Relaxed point defects in MgSiO3 (Pbcn)

Each is one defect in a periodic cell, named by the atoms that it adds and removes. Nearby atoms may have rearranged, and its site needn't be the most stable one. Unless it was free, the lattice is the bulk crystal's, which may come from another functional.

One interstitial Ge atom (GeMg16O48Si16, charge +2), loosely relaxed in r2SCAN:
81
Lattice="0 -8.7259 -5.3179 0 8.7259 -5.3179 9.2639 0 -5.3179" pbc="T T T"
Mg 9.232 0.845 -14.611
Si 6.577 -0.767 -13.651
O 8.177 -0.831 -13.686
O 8.002 2.101 -13.677
O 7.838 -4.556 -12.233
O 5.973 -0.248 -12.207
O 7.853 4.111 -12.235
Mg 4.61 -1.969 -12.003
Mg 9.132 2.269 -11.946
O 3.217 -0.262 -11.673
O 5.697 -3.468 -11.121
Si 7.327 -3.562 -11.03
O 8.144 -2.196 -11.009
Si 6.504 0.759 -10.978
O 8.113 0.77 -11.029
O 5.721 2.144 -10.994
Si 7.317 5.037 -11.002
O 7.873 6.563 -10.968
O 3.49 3.601 -10.262
O 1.031 -0.842 -10.194
Si 2.637 -0.71 -10.193
O 3.505 -2.06 -9.926
O 7.801 -4.208 -9.572
O 7.898 4.477 -9.566
O 5.946 0.117 -9.546
Mg 4.683 -3.721 -9.411
Mg 9.233 0.816 -9.29
Mg 4.544 2.118 -9.338
Mg 4.5 5.126 -9.309
Mg 9.205 6.408 -9.298
O 3.128 0.39 -9.05
O 5.744 6.598 -8.551
O 5.662 -5.223 -8.416
Si 7.279 -5.211 -8.38
O 8.15 -0.857 -8.402
O 5.681 3.555 -8.412
O 5.743 -2.234 -8.327
Si 6.552 -0.816 -8.343
O 8.045 2.115 -8.307
Si 7.3 3.524 -8.348
Ge 3.861 -1.799 -7.767
Si 1.812 -3.681 -7.661
O 3.459 -3.691 -7.688
O 3.337 2.438 -7.714
O 3.438 -6.546 -7.553
O 1.179 -2.212 -7.61
Si 2.597 1.04 -7.562
Si 1.863 5.18 -7.611
O 0.998 0.861 -7.546
O 3.484 5.302 -7.533
O 6.061 -0.178 -6.869
Mg 0.011 -6.43 -6.655
Mg 4.587 3.577 -6.683
Mg 4.616 -5.204 -6.646
Mg 0.016 -0.838 -6.625
Mg 9.205 -0.836 -6.633
O 1.337 4.139 -6.455
O 1.311 -4.643 -6.45
O 3.165 0.349 -6.191
O 5.702 -3.638 -5.69
Si 6.589 0.919 -5.723
O 8.187 0.861 -5.739
O 5.737 2.248 -5.683
Mg 5.617 -1.65 -5.41
O 3.657 -1.975 -5.099
Si 1.877 -5.155 -4.954
Si 2.735 -0.655 -4.96
O 1.062 2.163 -4.956
Si 1.849 3.539 -5
O 1.114 -6.544 -4.901
O 1.131 -0.834 -4.891
O 3.472 3.543 -4.934
O 6.047 0.14 -4.323
Mg 0.019 -2.292 -4.002
Mg 4.501 2.04 -4.004
O 1.382 -4.073 -3.808
O 1.286 4.55 -3.817
O 3.281 0.165 -3.638
O 1.034 -2.194 -2.233
O 1.067 0.79 -2.211
Si 2.679 0.781 -2.229

One interstitial Ge atom (GeMg16O48Si16, charge +4), loosely relaxed in r2SCAN:
81
Lattice="0 -8.7259 -5.3179 0 8.7259 -5.3179 9.2639 0 -5.3179" pbc="T T T"
Mg 9.178 0.853 -14.667
O 8.222 -0.856 -13.716
O 7.859 2.207 -13.661
Si 6.633 -0.982 -13.587
O 7.836 -4.576 -12.205
O 6.136 -0.152 -12.213
O 7.922 4.273 -12.227
Mg 9.163 2.376 -12.106
Mg 9.198 -6.381 -11.965
Mg 9.251 -0.812 -11.98
Mg 4.555 -2.16 -11.929
O 3.319 -0.196 -11.721
O 5.754 2.133 -11.254
O 5.687 -3.614 -11.057
Si 7.303 -3.523 -11.059
O 7.999 -2.091 -11.075
O 8.239 0.941 -11.008
Si 7.335 5.241 -11.001
O 8.06 6.657 -10.981
Si 6.629 0.81 -10.936
O 3.431 -2.2 -10.251
O 1.072 -0.773 -10.257
Si 2.686 -0.789 -10.251
O 3.512 3.457 -10.27
O 7.899 -4.06 -9.577
O 7.877 4.627 -9.562
O 6.024 0.329 -9.486
Mg 4.666 -3.486 -9.296
Mg 9.134 -2.279 -9.313
Mg 4.589 2.021 -9.32
Mg 4.607 5.169 -9.322
O 3.214 0.241 -9.074
O 5.722 -5.07 -8.352
Si 7.332 -4.971 -8.36
O 5.783 -2.143 -8.383
O 8.142 -0.748 -8.363
O 8.275 2.267 -8.444
O 5.757 3.446 -8.438
Si 7.379 3.586 -8.391
Si 6.529 -0.743 -8.31
O 5.781 6.415 -8.232
Mg 5.834 -7.072 -7.995
O 3.707 -6.74 -7.981
Si 1.865 5.131 -7.667
O 3.532 -3.57 -7.595
Si 1.918 -3.528 -7.588
O 1.203 -2.112 -7.562
Si 2.63 0.848 -7.64
O 1.014 0.915 -7.582
O 3.459 2.211 -7.553
O 3.48 5.143 -7.57
O 5.896 -0.218 -6.845
Mg 4.642 -2.085 -6.697
Mg 9.256 -0.859 -6.662
Mg 4.645 3.596 -6.744
Mg 4.616 -5.025 -6.621
O 1.391 -4.605 -6.465
O 3.135 -0.111 -6.379
O 1.287 4.101 -6.434
O 5.718 -3.518 -5.736
O 7.927 1.019 -5.706
Si 6.37 0.678 -5.57
O 5.201 1.898 -5.396
O 3.421 -2.286 -5.056
Si 2.582 -0.952 -5.068
O 1.059 -6.565 -4.972
Si 1.886 -5.203 -4.983
Si 1.896 3.761 -4.972
O 0.997 -0.853 -4.899
O 3.54 3.704 -4.935
O 1.716 2.108 -4.797
Ge 3.583 1.882 -4.549
O 6.012 0.06 -4.087
Mg 0.014 0.798 -3.951
Mg 0.039 6.459 -3.999
O 3.183 0.081 -3.854
O 1.357 -4.224 -3.775
O 1.319 4.655 -3.773
O 1.101 -2.199 -2.324
Si 2.713 0.658 -2.31
O 1.134 0.83 -2.228

One interstitial Ge atom (GeMg16O48Si16), loosely relaxed in r2SCAN:
81
Lattice="0 -8.7259 -5.3179 0 8.7259 -5.3179 9.2639 0 -5.3179" pbc="T T T"
Mg 9.252 0.887 -14.513
Mg 9.153 -2.25 -14.383
Si 6.477 -0.665 -13.623
O 8.098 -0.668 -13.625
O 8.134 2.301 -13.441
O 5.97 -0.098 -12.159
Mg 9.255 -0.763 -11.905
Si 7.187 -3.286 -11.778
O 3.219 -0.268 -11.643
O 5.61 -3.363 -11.308
O 7.993 -2.067 -11.118
Si 6.53 0.859 -10.958
O 5.724 2.224 -11.004
Si 7.283 5.149 -11.026
Ge 7.863 -5.252 -10.925
O 8.148 0.858 -10.935
O 8.031 6.506 -10.672
O 3.397 -2.268 -10.238
Si 2.649 -0.865 -10.171
O 3.559 3.536 -10.173
O 7.843 3.86 -10.163
O 1.043 -0.891 -10.114
O 7.791 -4.087 -9.464
O 5.983 0.315 -9.472
Mg 4.678 -3.488 -9.345
Mg 8.985 -2.355 -9.314
Mg 4.656 2.078 -9.275
Mg 4.575 5.218 -9.301
Mg 4.661 -6.625 -9.236
Mg 9.238 0.803 -9.214
O 3.221 0.089 -8.963
Si 7.407 3.645 -8.612
O 5.784 3.558 -8.412
O 5.582 6.739 -8.385
O 5.704 -5.168 -8.343
O 5.619 -2.075 -8.3
O 8.068 -0.821 -8.314
Si 6.455 -0.724 -8.283
Si 7.323 -5.044 -8.246
O 8.241 2.366 -8.098
O 7.774 5.201 -8.055
O 3.459 -6.636 -7.606
Si 1.9 -3.613 -7.563
O 3.516 -3.617 -7.556
Si 1.807 5.039 -7.615
O 3.427 5.142 -7.59
O 1.147 -2.204 -7.481
Si 2.72 0.764 -7.535
O 1.101 0.857 -7.463
O 3.588 2.11 -7.542
O 7.864 -4.046 -7.117
O 5.953 -0.065 -6.837
Mg 4.624 3.592 -6.684
Mg 4.38 6.725 -6.714
Mg 0.232 -6.737 -6.565
Mg 4.572 -5.208 -6.63
Mg 4.498 -2.118 -6.627
Mg 9.195 -1.04 -6.535
Mg 0.008 2.326 -6.456
O 1.394 -4.669 -6.38
O 1.359 4.042 -6.363
O 3.197 -0.244 -6.319
O 5.665 -3.517 -5.7
O 8.213 0.592 -5.666
O 6.062 2.37 -5.668
Si 6.626 0.821 -5.647
O 3.33 -2.313 -4.972
O 1.369 -6.765 -4.918
Si 1.952 -5.273 -4.918
Si 2.61 -0.895 -4.897
Si 1.946 3.527 -4.881
O 3.577 3.517 -4.893
O 0.996 -0.864 -4.825
O 1.216 2.108 -4.805
O 5.978 0.4 -4.174
O 1.313 -4.387 -3.706
O 3.246 0.005 -3.673
O 1.369 4.54 -3.715
O 0.978 -2.328 -2.302
Si 2.718 0.674 -2.265
O 1.105 0.61 -2.233

One interstitial Ge atom (GeMg16O48Si16, charge -2), loosely relaxed in r2SCAN:
81
Lattice="0 -8.7259 -5.3179 0 8.7259 -5.3179 9.2639 0 -5.3179" pbc="T T T"
O 8.196 -1.036 -13.815
O 8.503 2.359 -13.814
Ge 6.739 1.374 -13.539
O 7.861 -4.659 -12.13
O 5.942 -0.62 -12.142
O 7.842 3.997 -12.129
Mg 9.236 -6.474 -11.958
Mg 4.748 -2.173 -12.015
Mg 9.207 -0.857 -11.998
O 3.239 0.038 -11.669
Si 6.546 0.775 -11.306
O 8.273 6.39 -11.093
O 5.747 -3.578 -11.008
Si 7.358 -3.595 -10.964
O 8.202 -2.252 -11.024
O 8.218 0.766 -11.044
O 5.645 2.131 -10.971
Si 7.374 5.08 -10.979
O 3.528 -2.114 -10.375
O 1.135 -0.823 -10.257
Si 2.753 -0.725 -10.311
O 3.549 3.537 -10.179
O 6.051 0.128 -9.781
O 7.863 -4.115 -9.474
O 7.892 4.538 -9.493
Mg 0.104 0.765 -9.369
Mg 4.673 -6.231 -9.251
Mg 9.262 -2.285 -9.319
Mg 4.714 1.921 -9.26
Mg 4.624 5.106 -9.301
Mg 4.651 -3.248 -9.223
O 3.27 0.164 -9.024
Si 6.535 7.794 -8.567
Si 6.567 -0.625 -8.46
O 8.188 -0.811 -8.424
O 8.194 2.186 -8.364
O 5.739 3.461 -8.356
O 5.826 6.339 -8.406
Si 7.231 -5.163 -8.331
O 5.64 -4.678 -8.323
Si 7.35 3.528 -8.312
O 5.735 -1.958 -8.172
O 3.436 -6.404 -7.69
Si 1.944 -3.51 -7.562
O 1.152 -2.14 -7.603
Si 2.726 0.751 -7.566
O 3.446 2.171 -7.585
O 3.545 5.126 -7.553
Si 1.934 5.156 -7.626
O 3.538 -3.416 -7.481
O 1.11 0.746 -7.55
O 6.077 0.395 -7.297
Mg 9.262 -0.86 -6.681
Mg 4.648 -5.142 -6.595
Mg 0.012 2.265 -6.636
Mg 4.622 3.484 -6.642
O 1.399 -4.526 -6.385
Mg 4.781 -1.97 -6.409
O 3.287 -0.225 -6.359
O 1.348 4.234 -6.39
O 5.761 -3.585 -5.684
Si 6.479 0.731 -5.736
O 8.136 0.802 -5.717
O 5.635 2.11 -5.589
O 1.221 -6.6 -5.034
Si 1.944 -5.181 -4.952
O 5.986 -0.679 -4.975
O 1.178 2.216 -4.954
Si 1.914 3.63 -4.951
O 3.441 -2.234 -4.864
O 1.103 -0.808 -4.9
Si 2.717 -0.817 -4.899
O 3.517 3.698 -4.938
Mg 0.004 0.828 -4.022
Mg 0.081 6.359 -4.035
O 1.382 -4.219 -3.735
O 3.262 0.171 -3.701
O 1.4 4.608 -3.723
O 1.201 -2.155 -2.35
O 1.094 0.839 -2.276
Si 2.713 0.89 -2.316

One interstitial Ge atom (GeMg16O48Si16, charge -4), loosely relaxed in r2SCAN:
81
Lattice="0 -8.7259 -5.3179 0 8.7259 -5.3179 9.2639 0 -5.3179" pbc="T T T"
Mg 9.211 0.82 -14.568
Mg 9.109 -2.353 -14.305
Si 6.452 -0.597 -13.803
O 8.076 -0.715 -13.711
O 8.21 2.226 -13.596
O 7.915 4.272 -12.451
O 5.94 0.043 -12.375
Mg 4.589 -1.792 -11.963
Mg 9.245 -0.702 -11.923
Mg 9.104 2.476 -11.86
Mg 9.184 -6.64 -11.78
O 3.216 -0.145 -11.561
Si 7.334 -3.458 -11.225
O 5.7 -3.129 -11.144
O 8.157 -2.049 -11.098
Si 7.376 4.971 -11.102
Si 6.505 0.731 -10.996
O 8.127 0.896 -10.996
Ge 6.734 -5.807 -10.889
O 5.687 2.089 -10.791
O 8.271 6.25 -10.749
O 3.395 -2.191 -10.2
O 1.065 -0.853 -10.057
Si 2.666 -0.788 -10.104
O 3.54 3.531 -10.146
O 7.835 3.89 -9.973
O 6.02 -0.3 -9.875
O 7.865 -3.769 -9.508
Mg 4.683 -3.444 -9.296
Mg 9.018 -2.154 -9.304
Mg 4.628 5.251 -9.296
Mg 4.78 -6.494 -9.237
Mg 9.204 0.912 -9.2
Mg 4.8 2.043 -9.003
O 3.222 0.207 -8.899
Si 7.318 -5.162 -8.67
O 5.596 6.782 -8.488
O 5.732 3.719 -8.401
Si 7.385 3.671 -8.397
O 5.558 -2.075 -8.295
O 8.062 -0.743 -8.305
O 5.698 -5.062 -8.199
Si 6.387 -0.682 -8.232
O 8.293 2.364 -8.151
O 5.964 0.883 -7.734
O 3.528 -6.595 -7.616
O 7.905 5.052 -7.636
Si 1.857 5.177 -7.579
O 3.518 -3.602 -7.475
Si 1.917 -3.539 -7.486
O 1.21 -2.105 -7.482
O 1.065 0.876 -7.463
Si 2.678 0.901 -7.478
O 3.416 2.321 -7.508
O 3.473 5.324 -7.546
Mg 4.722 -2.181 -6.552
Mg 4.573 3.812 -6.641
Mg 4.659 -5.263 -6.532
Mg 9.15 -1.06 -6.521
O 6.228 -0.894 -6.36
O 1.356 -4.523 -6.281
O 1.381 4.266 -6.293
O 3.225 0.003 -6.213
Si 6.622 0.678 -5.972
O 5.751 -3.641 -5.688
O 8.276 0.468 -5.721
O 3.379 -2.229 -5.019
O 1.204 -6.635 -4.917
Si 1.93 -5.213 -4.876
Si 2.662 -0.805 -4.881
O 1.149 2.222 -4.891
O 1.047 -0.746 -4.835
Si 1.896 3.63 -4.849
O 3.517 3.628 -4.825
O 5.939 0.495 -4.289
O 1.389 -4.334 -3.616
O 1.339 4.586 -3.622
O 3.223 -0.051 -3.543
O 1.033 -2.192 -2.344
O 1.11 0.812 -2.196
Si 2.709 0.763 -2.213

One interstitial Ge atom (GeMg16O48Si16, charge -3, atomic moments summing to 0.6 μB), loosely relaxed in r2SCAN:
81
Lattice="0 -8.7259 -5.3179 0 8.7259 -5.3179 9.2639 0 -5.3179" pbc="T T T"
Mg 9.212 0.839 -14.576
Mg 9.121 -2.336 -14.325
Si 6.454 -0.597 -13.804
O 8.078 -0.698 -13.729
O 8.215 2.26 -13.624
O 7.917 -3.686 -12.91
O 5.943 0.095 -12.402
O 7.891 4.294 -12.441
Mg 4.623 -1.834 -11.915
Mg 9.248 -0.696 -11.929
Mg 9.131 2.463 -11.877
O 3.225 -0.184 -11.585
Si 7.375 -3.445 -11.215
O 5.707 -3.279 -11.13
O 8.122 -2.01 -11.084
Si 7.369 5.002 -11.086
Si 6.508 0.747 -11.006
O 8.129 0.908 -11.006
Ge 6.758 -5.819 -10.862
O 5.696 2.103 -10.774
O 8.264 6.285 -10.755
O 3.397 -2.206 -10.196
O 1.053 -0.831 -10.086
Si 2.661 -0.798 -10.124
O 3.546 3.547 -10.12
O 6.018 -0.314 -9.905
O 7.838 3.934 -9.948
O 7.891 -3.778 -9.52
Mg 4.644 -3.476 -9.261
Mg 9.041 -2.144 -9.294
Mg 4.626 5.268 -9.282
Mg 4.746 -6.578 -9.154
Mg 9.201 0.91 -9.211
Mg 4.787 2.052 -9.014
O 3.218 0.203 -8.924
Si 7.31 -5.127 -8.628
O 5.738 3.71 -8.353
Si 7.39 3.676 -8.387
O 5.618 6.77 -8.438
O 5.56 -2.095 -8.313
Si 6.385 -0.703 -8.266
O 8.057 -0.732 -8.32
O 5.679 -5.075 -8.208
O 8.289 2.366 -8.136
O 5.934 0.855 -7.731
O 3.502 -6.585 -7.557
Si 1.853 5.195 -7.568
Si 1.912 -3.555 -7.488
O 3.514 -3.605 -7.459
O 1.192 -2.126 -7.488
O 1.064 0.875 -7.475
Si 2.677 0.885 -7.499
O 3.423 2.304 -7.51
O 3.472 5.333 -7.536
Mg 4.514 3.802 -6.675
Mg 4.707 -2.182 -6.557
Mg 0.043 -6.588 -6.519
Mg 4.656 -5.252 -6.507
Mg 9.132 -0.999 -6.526
O 6.247 -0.94 -6.372
O 1.344 -4.553 -6.288
O 1.399 4.254 -6.293
O 3.232 -0.025 -6.247
Si 6.541 0.638 -6.01
O 8.217 0.609 -5.752
O 5.743 -3.633 -5.674
O 3.391 -2.213 -4.995
O 1.211 -6.625 -4.904
Si 1.937 -5.201 -4.859
Si 2.668 -0.791 -4.89
O 1.151 2.207 -4.897
Si 1.918 3.602 -4.857
O 1.053 -0.748 -4.838
O 3.552 3.563 -4.839
O 5.917 0.468 -4.318
O 1.385 -4.305 -3.617
O 3.239 0.033 -3.591
O 1.372 4.559 -3.628
O 1.023 -2.178 -2.322
O 1.109 0.781 -2.195
Si 2.711 0.752 -2.209

One interstitial Ge atom (GeMg16O48Si16, charge -1, atomic moments summing to 0.6 μB), loosely relaxed in r2SCAN:
81
Lattice="0 -8.7259 -5.3179 0 8.7259 -5.3179 9.2639 0 -5.3179" pbc="T T T"
Mg 9.217 0.863 -14.536
Mg 9.151 -2.303 -14.38
Si 6.483 -0.691 -13.609
O 8.101 -0.732 -13.637
O 8.107 2.162 -13.474
O 7.88 4.269 -12.297
O 5.985 -0.171 -12.114
Mg 9.255 -0.734 -11.916
Mg 9.164 2.415 -11.791
Si 7.221 -3.297 -11.637
O 3.211 -0.225 -11.641
O 5.613 -3.329 -11.286
O 8.004 -2.016 -11.072
O 5.706 2.188 -11.013
Si 7.32 5.032 -11.022
Si 6.523 0.834 -10.934
O 8.137 0.87 -10.916
Ge 7.878 -5.225 -10.722
O 8.111 6.388 -10.747
O 3.386 -2.243 -10.256
Si 2.635 -0.844 -10.18
O 3.589 3.553 -10.222
O 1.026 -0.875 -10.124
O 7.855 3.856 -10.014
Mg 4.668 -3.502 -9.384
O 5.99 0.321 -9.423
O 8.008 -3.918 -9.262
Mg 9.074 -2.265 -9.33
Mg 4.648 2.105 -9.283
Mg 4.58 5.235 -9.326
Mg 9.226 0.859 -9.205
O 3.202 0.091 -8.957
Si 7.373 3.648 -8.493
O 5.713 -5.153 -8.414
Si 7.359 -5.136 -8.368
O 5.679 -2.138 -8.391
O 5.746 3.578 -8.393
O 5.567 6.736 -8.417
Si 6.488 -0.781 -8.293
O 8.102 -0.789 -8.32
O 8.176 2.338 -8.022
O 7.764 5.184 -7.927
O 3.48 -6.611 -7.644
Si 1.931 -3.578 -7.562
O 3.547 -3.578 -7.583
Si 2.67 0.82 -7.561
O 3.46 2.204 -7.649
Si 1.831 5.069 -7.625
O 3.447 5.184 -7.596
O 1.163 -2.178 -7.473
O 1.057 0.861 -7.474
O 5.971 -0.327 -6.774
Mg 4.615 -5.208 -6.681
Mg 4.609 -2.113 -6.659
Mg 4.589 3.578 -6.694
Mg 4.406 6.755 -6.72
Mg 0.181 -6.698 -6.541
Mg 9.185 -1.029 -6.54
O 1.454 -4.652 -6.399
O 1.356 4.105 -6.367
O 3.201 -0.111 -6.311
O 5.668 2.1 -5.838
O 5.706 -3.549 -5.724
O 8.149 0.595 -5.693
Si 6.535 0.76 -5.662
O 3.384 -2.25 -5.041
O 1.371 -6.75 -4.928
Si 1.979 -5.265 -4.937
Si 2.644 -0.84 -4.932
Si 1.915 3.576 -4.89
O 3.539 3.566 -4.899
O 1.03 -0.818 -4.845
O 1.16 2.172 -4.817
O 5.997 0.389 -4.128
Mg 4.658 2.104 -4.009
O 1.39 -4.371 -3.714
O 3.248 0.014 -3.663
O 1.358 4.595 -3.714
O 1.008 -2.291 -2.318
Si 2.718 0.713 -2.272
O 1.104 0.674 -2.233

One interstitial Ge atom (GeMg16O48Si16, charge +1, atomic moments summing to 0.6 μB), loosely relaxed in r2SCAN:
81
Lattice="0 -8.7259 -5.3179 0 8.7259 -5.3179 9.2639 0 -5.3179" pbc="T T T"
Mg 9.247 0.835 -14.61
Si 6.567 -0.785 -13.659
O 8.167 -0.819 -13.694
O 8.013 2.119 -13.673
O 7.857 -4.552 -12.231
O 5.974 -0.222 -12.229
O 7.842 4.134 -12.233
Mg 4.568 -2.01 -11.994
Mg 9.173 2.275 -11.969
Mg 9.257 -0.84 -11.939
O 3.212 -0.181 -11.683
O 5.699 -3.524 -11.146
O 8.122 0.795 -11.059
Si 7.317 -3.566 -11.027
O 8.102 -2.181 -10.992
Si 6.511 0.791 -11.014
O 5.728 2.174 -11.029
Si 7.316 5.062 -10.993
O 7.903 6.569 -10.971
O 3.512 -2.144 -10.243
O 1.06 -0.859 -10.179
Si 2.684 -0.767 -10.212
O 3.49 3.574 -10.239
O 7.819 -4.211 -9.578
O 5.979 0.188 -9.563
O 7.9 4.494 -9.558
Mg 4.638 -3.627 -9.427
Mg 9.262 -2.29 -9.314
Mg 9.227 0.832 -9.292
Mg 4.558 2.071 -9.347
Mg 4.502 5.087 -9.274
Mg 9.213 6.415 -9.292
O 3.165 0.378 -9.096
O 5.806 -2.213 -8.481
O 5.739 6.576 -8.523
O 5.661 -5.187 -8.422
Si 7.277 -5.194 -8.378
Si 6.571 -0.797 -8.389
O 8.175 -0.828 -8.41
O 5.693 3.531 -8.409
O 8.063 2.132 -8.308
Si 7.31 3.533 -8.344
Si 1.814 -3.667 -7.661
O 3.455 -3.697 -7.662
O 3.389 2.35 -7.677
O 3.425 -6.485 -7.55
O 1.067 -2.263 -7.563
O 1.023 0.834 -7.557
Si 2.633 0.952 -7.582
Si 1.868 5.168 -7.625
Ge 3.991 -1.807 -7.485
O 3.485 5.228 -7.545
O 6.1 -0.13 -6.926
Mg 4.597 3.549 -6.672
Mg 0.002 -6.416 -6.642
Mg 4.61 -5.171 -6.645
Mg 9.228 -0.831 -6.63
O 1.326 -4.667 -6.462
O 1.331 4.118 -6.476
O 3.147 0.248 -6.183
Si 6.595 0.9 -5.732
O 8.195 0.859 -5.723
O 5.749 2.234 -5.654
O 5.702 -3.64 -5.648
Mg 5.479 -1.651 -5.404
Si 1.877 -5.161 -4.959
O 1.06 2.178 -4.955
Si 1.855 3.551 -5.008
O 1.099 -6.54 -4.894
O 1.074 -0.797 -4.865
Si 2.681 -0.663 -4.886
O 3.473 3.542 -4.94
O 3.521 -2.029 -4.849
O 6.033 0.089 -4.355
Mg 4.497 2.082 -3.99
O 1.366 -4.084 -3.815
O 1.304 4.575 -3.834
O 3.25 0.263 -3.65
O 1.051 -2.197 -2.242
O 1.055 0.824 -2.208
Si 2.668 0.842 -2.212

One interstitial Ge atom (GeMg16O48Si16, charge +3, atomic moments summing to 0.8 μB), loosely relaxed in r2SCAN:
81
Lattice="0 -8.7259 -5.3179 0 8.7259 -5.3179 9.2639 0 -5.3179" pbc="T T T"
Mg 9.217 0.695 -14.724
Si 6.596 -0.869 -13.714
O 8.214 -0.832 -13.735
O 8.362 2.22 -13.457
O 7.889 -4.7 -12.197
O 6.006 -0.322 -12.235
O 7.847 4.226 -12.15
Mg 4.764 -2.122 -11.965
Mg 9.242 -0.908 -11.976
O 3.27 -0.222 -11.779
Si 7.373 -3.664 -10.989
O 5.762 -3.642 -11.041
O 8.148 -2.276 -11.031
Si 6.547 0.6 -11.007
O 8.16 0.665 -11.006
O 6.008 2.139 -10.991
Si 7.274 5.29 -11.005
O 8.132 6.615 -10.964
Mg 8.116 2.672 -10.725
O 3.541 -2.221 -10.292
O 1.146 -0.822 -10.252
Si 2.766 -0.834 -10.334
O 3.584 3.472 -10.214
O 5.97 0.068 -9.56
O 7.787 4.482 -9.619
O 7.964 -4.261 -9.546
Mg 4.665 1.998 -9.372
Mg 4.653 -3.578 -9.312
Mg 4.648 5.169 -9.323
O 3.343 0.186 -9.129
O 8.157 2.205 -8.624
O 5.819 -5.311 -8.404
O 8.182 -0.879 -8.412
O 5.683 3.433 -8.372
O 5.892 6.432 -8.407
Si 7.411 -5.155 -8.296
O 5.821 -2.306 -8.322
Si 6.563 -0.898 -8.346
Si 7.29 3.535 -8.331
Si 2.785 0.608 -7.657
O 3.579 -6.58 -7.594
Si 1.928 -3.636 -7.59
O 3.542 -3.63 -7.581
O 1.185 -2.223 -7.615
O 1.135 0.629 -7.643
O 3.174 2.184 -7.552
O 3.639 5.205 -7.576
Si 2.047 5.394 -7.649
Ge 0.923 2.469 -7.459
O 6.034 -0.268 -6.907
Mg 0.042 -6.374 -6.656
Mg 4.678 -5.24 -6.668
Mg 4.582 -2.125 -6.673
Mg 4.595 3.511 -6.642
O 3.317 -0.323 -6.455
O 1.395 -4.633 -6.376
O 1.453 4.649 -6.311
O 5.679 -3.533 -5.755
O 8.16 0.884 -5.799
O 5.67 2.101 -5.756
Si 6.533 0.763 -5.728
O 0.91 2.427 -5.444
O 1.107 -0.8 -4.971
Si 2.721 -0.842 -4.957
Si 1.89 3.728 -5.028
Si 1.97 -5.153 -4.908
O 3.459 -2.245 -4.919
O 3.472 3.491 -4.917
O 1.125 -6.512 -4.74
O 6.075 0.177 -4.235
Mg 0.043 -2.312 -4.047
Mg 0.027 0.645 -3.978
Mg 4.624 2.019 -4.015
Mg 0.082 6.44 -4
O 3.226 0.247 -3.829
O 1.475 -4.092 -3.721
O 1.304 4.433 -3.683
O 1.291 -1.945 -2.453
Si 2.744 0.795 -2.322
O 1.12 0.911 -2.276
Mg 0.031 -0.819 -1.366
